Relaxed structures from a DFT study of Al vacancy in Pd2Al3 (P-3m1)

They can include metastable forms and reference structures, such as a clean host or a free molecule. Learned potentials proposed many of the starting structures, and made any amorphous part.

A periodic cell (Al80Pd54), relaxed in r2SCAN:
134
Lattice="12.6537 0 0 -6.3269 10.9584 0 0 0 15.4867" pbc="T T T"
Al 4.201 0 0
Al 8.453 0 0
Al -2.101 3.638 0
Al 2.1 3.638 0
Al -4.226 7.32 0
Al 0 7.306 0.019
Al 4.226 7.32 0
Pd 0 2.426 0.815
Pd 4.23 2.442 0.82
Pd 8.424 2.442 0.82
Pd -2.112 6.087 0.812
Pd 2.112 6.086 0.812
Pd 6.327 6.074 0.819
Pd -4.226 9.746 0.815
Pd 0 9.744 0.812
Pd 4.226 9.746 0.815
Al 2.072 1.196 1.808
Al 6.327 1.22 1.833
Al 10.582 1.196 1.808
Al 0 4.839 1.817
Al 4.22 4.869 1.833
Al 8.434 4.869 1.833
Al -2.136 8.539 1.817
Al 2.136 8.539 1.817
Al 6.327 8.567 1.807
Al 0 2.427 3.327
Al 4.205 2.428 3.332
Al 8.449 2.428 3.333
Al -2.105 6.09 3.327
Al 2.105 6.09 3.327
Al 6.327 6.103 3.332
Al -4.225 9.745 3.327
Al 0 9.736 3.327
Al 4.225 9.745 3.328
Pd 2.106 1.216 4.347
Pd 10.548 1.216 4.348
Pd 0 4.87 4.346
Pd -2.11 8.524 4.346
Pd 2.109 8.524 4.346
Pd 6.327 8.527 4.347
Pd 6.327 1.216 4.353
Pd 4.216 4.871 4.353
Pd 8.437 4.871 4.353
Al 6.327 3.653 5.146
Al 0 0 5.174
Al 4.216 0.001 5.156
Al 8.437 0.001 5.156
Al -2.109 3.651 5.156
Al 2.108 3.651 5.156
Al -4.219 7.307 5.156
Al 0 7.306 5.158
Al 4.219 7.307 5.156
Pd 0 2.436 5.973
Pd 4.218 2.435 5.977
Pd 8.436 2.435 5.977
Pd -2.108 6.089 5.974
Pd 2.107 6.089 5.974
Pd 6.327 6.088 5.977
Pd -4.217 9.741 5.972
Pd 0 9.739 5.974
Pd 4.217 9.741 5.973
Al 2.108 1.217 6.99
Al 6.327 1.219 6.991
Al 10.546 1.217 6.99
Al 0 4.868 6.988
Al 4.218 4.87 6.991
Al 8.435 4.87 6.991
Al -2.112 8.525 6.988
Al 2.111 8.525 6.988
Al 6.327 8.525 6.989
Al 0 2.434 8.497
Al 4.215 2.434 8.498
Al 8.438 2.434 8.499
Al -2.108 6.089 8.495
Al 2.108 6.088 8.495
Al 6.327 6.091 8.498
Al -4.219 9.742 8.497
Al 0 9.74 8.495
Al 4.219 9.742 8.497
Pd 2.11 1.218 9.514
Pd 6.327 1.219 9.513
Pd 10.544 1.218 9.514
Pd 0 4.87 9.509
Pd 4.219 4.87 9.513
Pd 8.434 4.87 9.513
Pd -2.109 8.523 9.509
Pd 2.109 8.523 9.509
Pd 6.327 8.523 9.514
Al 0 0 10.313
Al 4.216 -0.001 10.33
Al 8.438 -0.001 10.33
Al -2.108 3.652 10.33
Al 2.108 3.652 10.33
Al 6.327 3.653 10.328
Al -4.218 7.308 10.33
Al 0 7.306 10.34
Al 4.218 7.307 10.33
Pd 0 2.432 11.139
Pd 4.217 2.435 11.14
Pd 8.436 2.435 11.14
Pd -2.11 6.087 11.133
Pd 2.11 6.087 11.133
Pd 6.327 6.089 11.14
Pd -4.221 9.743 11.139
Pd 0 9.742 11.133
Pd 4.221 9.743 11.139
Al 2.102 1.214 12.159
Al 6.327 1.222 12.159
Al 10.552 1.214 12.159
Al 0 4.855 12.154
Al 4.222 4.868 12.159
Al 8.432 4.868 12.159
Al -2.122 8.531 12.154
Al 2.122 8.531 12.154
Al 6.327 8.531 12.159
Al 0 2.392 13.679
Al 4.191 2.419 13.669
Al 8.463 2.419 13.669
Al -2.107 6.089 13.654
Al 2.107 6.089 13.654
Al 6.327 6.12 13.669
Al 0 9.739 13.654
Al -4.255 9.763 13.678
Al 4.255 9.763 13.679
Pd 2.101 1.213 14.671
Pd 6.327 1.214 14.674
Pd 10.552 1.213 14.671
Pd 0 4.884 14.667
Pd 4.215 4.872 14.674
Pd 8.439 4.872 14.674
Pd -2.097 8.516 14.666
Pd 2.097 8.516 14.667
Pd 6.327 8.533 14.671
Al 6.327 3.653 15.467

A periodic cell (Al80Pd54), relaxed in r2SCAN:
134
Lattice="12.6537 0 0 -6.3269 10.9584 0 0 0 15.4867" pbc="T T T"
Al 0 0.005 0.015
Al 4.211 0.004 0.029
Al 8.442 0.004 0.029
Al 6.327 3.65 0
Al -2.105 3.651 0.015
Al 2.104 3.651 0.015
Al -4.215 7.308 0
Al 0 7.298 0.029
Al 4.215 7.308 0
Pd 0 2.436 0.719
Pd 4.217 2.439 0.811
Pd 8.436 2.439 0.811
Pd -2.111 6.086 0.811
Pd 2.112 6.086 0.811
Pd 6.327 6.088 0.815
Pd -4.222 9.74 0.811
Pd 0 9.741 0.814
Pd 4.221 9.74 0.811
Al 6.327 1.226 1.831
Al 4.216 4.87 1.831
Al 8.437 4.87 1.831
Al -2.116 8.52 1.831
Al 2.116 8.52 1.831
Al 6.327 8.525 1.831
Al 2.003 1.279 1.871
Al 10.65 1.279 1.871
Al 0 4.749 1.871
Al 4.199 2.421 3.328
Al 8.454 2.421 3.328
Al -2.087 6.079 3.328
Al 2.087 6.079 3.328
Al 6.327 6.089 3.336
Al 0 9.741 3.333
Al -4.215 9.765 3.328
Al 4.215 9.765 3.328
Pd 4.213 4.868 4.349
Pd 8.44 4.869 4.349
Pd 6.326 8.529 4.349
Pd 2.161 1.188 4.373
Pd 6.327 1.218 4.351
Pd 10.491 1.188 4.373
Pd 0 4.933 4.373
Pd -2.11 8.524 4.351
Pd 2.109 8.524 4.351
Al -0.001 0.047 5.067
Al -2.069 3.631 5.067
Al 2.069 3.63 5.068
Al 4.217 0 5.177
Al 8.435 0.001 5.177
Al 6.327 3.655 5.157
Al 0 7.307 5.177
Al 4.219 7.305 5.158
Al 8.434 7.305 5.158
Pd 0 2.436 5.971
Pd 4.223 2.447 5.98
Pd 8.43 2.447 5.98
Pd -2.122 6.088 5.981
Pd 2.121 6.088 5.98
Pd 6.326 6.088 5.974
Pd -4.226 9.731 5.98
Pd -0.001 9.741 5.977
Pd 4.224 9.731 5.98
Al 2.093 1.227 6.983
Al 6.327 1.227 6.991
Al 10.559 1.227 6.983
Al 0 4.854 6.983
Al 4.213 4.869 6.99
Al 8.439 4.869 6.99
Al -2.118 8.519 6.991
Al 2.117 8.519 6.991
Al 6.326 8.528 6.99
Al 0 2.436 8.481
Al 4.213 2.435 8.494
Al 8.44 2.435 8.494
Al -2.107 6.085 8.495
Al 2.106 6.085 8.495
Al 6.326 6.089 8.494
Al -4.22 9.746 8.495
Al 0 9.741 8.495
Al 4.219 9.746 8.495
Pd 2.108 1.218 9.509
Pd 6.327 1.218 9.513
Pd 10.545 1.218 9.509
Pd 0 4.871 9.509
Pd 4.217 4.87 9.515
Pd 8.436 4.87 9.515
Pd -2.109 8.524 9.513
Pd 2.109 8.524 9.513
Pd 6.327 8.525 9.515
Al 0 0.003 10.325
Al 4.216 0.001 10.321
Al 8.437 0.001 10.321
Al -2.107 3.652 10.325
Al 2.106 3.652 10.325
Al 6.327 3.654 10.323
Al -4.219 7.306 10.323
Al 0 7.304 10.321
Al 4.218 7.306 10.323
Pd 0 2.436 11.13
Pd 4.218 2.435 11.138
Pd 8.435 2.435 11.138
Pd -2.109 6.089 11.138
Pd 2.108 6.089 11.138
Pd 6.327 6.088 11.139
Pd -4.217 9.741 11.138
Pd 0 9.741 11.137
Pd 4.217 9.741 11.138
Al 2.104 1.22 12.153
Al 6.327 1.217 12.155
Al 10.549 1.221 12.153
Al 0 4.866 12.153
Al 4.215 4.869 12.155
Al 8.438 4.869 12.155
Al -2.108 8.524 12.155
Al 2.108 8.524 12.155
Al 6.327 8.527 12.155
Al 0 2.436 13.647
Al 4.216 2.431 13.661
Al 8.437 2.431 13.661
Al -2.104 6.09 13.662
Al 2.104 6.09 13.661
Al 6.327 6.089 13.661
Al -4.214 9.745 13.662
Al 0 9.741 13.663
Al 4.214 9.745 13.662
Pd 2.121 1.211 14.672
Pd 6.327 1.213 14.674
Pd 10.532 1.211 14.672
Pd 0 4.885 14.672
Pd 4.218 4.871 14.672
Pd 8.435 4.871 14.672
Pd -2.105 8.526 14.675
Pd 2.104 8.526 14.675
Pd 6.327 8.523 14.672
